Relaxed structures: Fm-3m Li2S(110) on F-43m CdTe(110)

4 cells of Li2S(110) on 3 of CdTe(110), with [1-10] along [1-1-2]; the film is strained by −0.1% and −0.1% in the plane and +0.1% along its normal. The learned potential PET-MAD placed the film on the substrate, for up to three pairs of terminations. DFT then relaxed up to 6 Å on each side of the interface, with the rest of the substrate held and the rest of the film rigid, and the same atoms of each slab alone.

The interface (30 Cd, 72 Li, 36 S and 30 Te atoms), relaxed in r2SCAN+rVV10:
168
Lattice="4.6152 6.5269 0 -9.2304 6.5269 0 0 0 53.76" pbc="T T F"
Te -4.618 5.041 7.143
Te -0.002 5.041 7.143
Te -4.618 11.568 7.143
Cd -2.311 3.733 7.95
Cd 2.304 3.733 7.95
Cd -2.311 10.26 7.95
Cd -4.616 6.459 9.563
Cd -0.001 6.459 9.563
Cd -4.616 12.986 9.563
Te -6.926 8.105 9.692
Te -2.31 8.105 9.692
Te 2.305 8.106 9.692
Cd -2.308 3.264 11.954
Cd 2.308 3.264 11.954
Te -4.615 4.895 11.954
Te 0 4.895 11.954
Cd -2.308 9.79 11.954
Te -4.615 11.422 11.954
Cd 0 0 14.262
Te -2.308 1.632 14.262
Cd -4.615 6.527 14.262
Cd 0 6.527 14.262
Te -6.923 8.159 14.262
Te -2.308 8.159 14.262
Cd -2.308 3.264 16.569
Cd 2.308 3.264 16.569
Te -4.615 4.895 16.569
Te 0 4.895 16.569
Cd -2.308 9.79 16.569
Te -4.615 11.422 16.569
Cd 0 0 18.877
Te -2.308 1.632 18.877
Cd -4.615 6.527 18.877
Cd 0 6.527 18.877
Te -6.923 8.159 18.877
Te -2.308 8.159 18.877
Cd -2.308 3.264 21.184
Cd 2.308 3.263 21.184
Te -4.615 4.895 21.184
Te 0 4.895 21.184
Cd -2.308 9.79 21.184
Te -4.615 11.422 21.184
Cd 0 0 23.492
Te -2.308 1.632 23.492
Cd -4.615 6.527 23.492
Cd 0 6.527 23.492
Te -6.923 8.159 23.492
Te -2.308 8.159 23.492
Cd -2.419 3.453 25.631
Te 0.018 4.844 25.715
Cd -6.841 9.896 25.703
Te -4.447 11.366 25.791
Te -4.754 4.983 25.888
Cd -2.188 9.532 25.974
Cd 0.023 0.609 27.342
Te -2.387 1.798 27.832
Cd 0.288 6.365 28.049
Cd -4.821 6.72 28.149
Te -2.132 7.819 28.215
Te -6.995 8.578 28.175
Li -1.35 10.066 30.514
Li 1.093 3.612 30.577
S -5.614 6.049 30.586
S 1.111 6.081 30.583
Li 1.307 8.647 30.604
Li -5.713 8.592 30.743
Li -1.113 5.23 30.838
Li 3.367 7.129 30.75
Li -3.418 7.211 30.796
Li -3.328 11.824 30.827
S -1.117 2.939 30.927
S -3.606 9.555 30.918
Li -4.572 5.295 32.614
Li 2.276 5.305 32.631
Li -0.011 6.998 32.628
S -0.011 9.405 32.584
S -4.623 12.737 32.643
S -2.308 6.203 32.679
Li -6.898 7.002 32.683
Li -2.346 8.697 32.749
S -6.933 9.411 32.68
Li 0.008 2.129 32.777
Li -2.314 3.707 32.763
Li -4.677 10.291 32.803
Li 1.147 3.724 34.7
Li -1.152 5.366 34.692
S -5.762 6.159 34.657
S 1.154 6.168 34.655
Li -3.465 6.994 34.689
Li 3.449 6.993 34.687
Li -5.771 8.609 34.702
Li 1.138 8.607 34.675
Li -1.146 10.247 34.676
Li -3.456 11.896 34.696
S -1.17 2.913 34.754
S -3.468 9.449 34.75
Li -0.005 2.094 36.702
Li -2.313 3.726 36.702
Li -4.62 5.357 36.702
Li 2.303 5.357 36.702
S -2.312 6.173 36.702
Li -6.928 6.989 36.702
Li -0.005 6.989 36.702
Li -2.313 8.621 36.702
S -6.928 9.437 36.702
S -0.005 9.437 36.702
Li -4.62 10.253 36.702
S -4.62 12.7 36.702
S -1.159 2.91 38.706
Li 1.149 3.726 38.706
Li -1.159 5.357 38.706
S -5.774 6.173 38.706
S 1.149 6.173 38.706
Li -3.466 6.989 38.706
Li 3.456 6.989 38.706
Li -5.774 8.621 38.706
Li 1.149 8.621 38.706
S -3.466 9.437 38.706
Li -1.159 10.253 38.706
Li -3.466 11.884 38.706
Li -0.005 2.094 40.71
Li -2.313 3.726 40.71
Li -4.62 5.357 40.71
Li 2.303 5.357 40.71
S -2.312 6.173 40.71
Li -6.928 6.989 40.71
Li -0.005 6.989 40.71
Li -2.313 8.621 40.71
S -6.928 9.437 40.71
S -0.005 9.437 40.71
Li -4.62 10.253 40.71
S -4.62 12.7 40.71
S -1.158 2.91 42.684
Li 1.148 3.727 42.704
Li -1.155 5.355 42.701
S -5.774 6.173 42.684
S 1.149 6.174 42.684
Li -3.467 6.99 42.704
Li 3.456 6.99 42.704
Li -5.77 8.619 42.701
Li 1.153 8.619 42.701
S -3.466 9.437 42.684
Li -1.16 10.254 42.704
Li -3.462 11.882 42.701
Li -0.019 2.104 44.693
Li -2.3 3.717 44.691
Li -4.634 5.368 44.693
Li 2.289 5.368 44.693
S -2.312 6.174 44.733
Li -6.915 6.98 44.691
Li 0.008 6.98 44.691
Li -2.327 8.631 44.693
S -6.927 9.437 44.733
S -0.004 9.437 44.733
Li -4.607 10.243 44.691
S -4.619 12.701 44.733
Li 1.031 3.812 46.6
Li -1.032 5.271 46.594
Li -3.584 7.076 46.6
Li 3.339 7.076 46.6
Li -5.647 8.535 46.594
Li 1.276 8.535 46.594
Li -1.277 10.339 46.6
Li -3.34 11.798 46.594
S -1.156 2.911 46.664
S -5.771 6.175 46.664
S 1.151 6.175 46.664
S -3.464 9.438 46.664

The strained slab of Fm-3m Li2S(110) alone (72 Li and 36 S atoms), relaxed in r2SCAN+rVV10:
108
Lattice="4.6152 6.5269 0 -9.2304 6.5269 0 0 0 30.24" pbc="T T F"
S -1.152 2.91 7.164
Li 1.037 3.809 7.229
Li -1.029 5.27 7.233
S -5.769 6.173 7.164
S 1.155 6.171 7.164
Li -3.581 7.074 7.224
Li 3.343 7.074 7.23
Li -5.645 8.533 7.239
Li 1.279 8.533 7.233
S -3.462 9.436 7.164
Li -1.275 10.338 7.231
Li -3.339 11.797 7.231
Li -0.013 2.101 9.135
Li -2.297 3.716 9.134
Li -4.625 5.365 9.131
Li 2.294 5.364 9.133
S -2.308 6.172 9.092
Li -6.913 6.976 9.134
Li 0.011 6.979 9.132
Li -2.32 8.626 9.133
S -6.924 9.435 9.094
S 0 9.435 9.093
Li -4.603 10.242 9.136
S -4.616 12.699 9.094
S -1.155 2.908 11.141
Li 1.152 3.724 11.121
Li -1.152 5.353 11.125
S -5.77 6.171 11.141
S 1.152 6.171 11.141
Li -3.465 6.988 11.122
Li 3.459 6.987 11.121
Li -5.768 8.617 11.124
Li 1.154 8.617 11.124
S -3.462 9.435 11.141
Li -1.157 10.252 11.121
Li -3.46 11.881 11.124
Li -0.002 2.092 13.115
Li -2.309 3.723 13.115
Li -4.617 5.355 13.115
Li 2.306 5.355 13.115
S -2.309 6.171 13.115
Li -6.925 6.987 13.115
Li -0.002 6.987 13.115
Li -2.309 8.619 13.115
S -6.925 9.434 13.115
S -0.002 9.434 13.115
Li -4.617 10.25 13.115
S -4.617 12.698 13.115
S -1.156 2.908 15.119
Li 1.152 3.723 15.119
Li -1.156 5.355 15.119
S -5.771 6.171 15.119
S 1.152 6.171 15.119
Li -3.463 6.987 15.119
Li 3.46 6.987 15.119
Li -5.771 8.618 15.119
Li 1.152 8.619 15.119
S -3.463 9.434 15.119
Li -1.156 10.25 15.119
Li -3.463 11.882 15.119
Li -0.002 2.092 17.123
Li -2.309 3.723 17.123
Li -4.617 5.355 17.123
Li 2.306 5.355 17.123
S -2.309 6.171 17.123
Li -6.925 6.987 17.123
Li -0.002 6.987 17.123
Li -2.309 8.619 17.123
S -6.925 9.434 17.123
S -0.002 9.434 17.123
Li -4.617 10.25 17.123
S -4.617 12.698 17.123
S -1.155 2.908 19.097
Li 1.151 3.725 19.117
Li -1.152 5.353 19.114
S -5.771 6.171 19.097
S 1.152 6.171 19.097
Li -3.464 6.988 19.117
Li 3.459 6.988 19.117
Li -5.767 8.616 19.114
Li 1.156 8.616 19.114
S -3.463 9.435 19.097
Li -1.156 10.252 19.117
Li -3.459 11.88 19.114
Li -0.016 2.102 21.105
Li -2.297 3.714 21.104
Li -4.631 5.365 21.105
Li 2.292 5.365 21.105
S -2.309 6.172 21.146
Li -6.912 6.978 21.104
Li 0.011 6.978 21.104
Li -2.324 8.629 21.105
S -6.924 9.435 21.146
S -0.001 9.435 21.146
Li -4.604 10.241 21.104
S -4.616 12.698 21.146
Li 1.034 3.81 23.013
Li -1.029 5.269 23.006
Li -3.581 7.073 23.013
Li 3.342 7.073 23.013
Li -5.644 8.532 23.006
Li 1.279 8.532 23.006
Li -1.273 10.337 23.013
Li -3.337 11.796 23.006
S -1.153 2.909 23.076
S -5.768 6.172 23.076
S 1.154 6.172 23.076
S -3.461 9.436 23.076
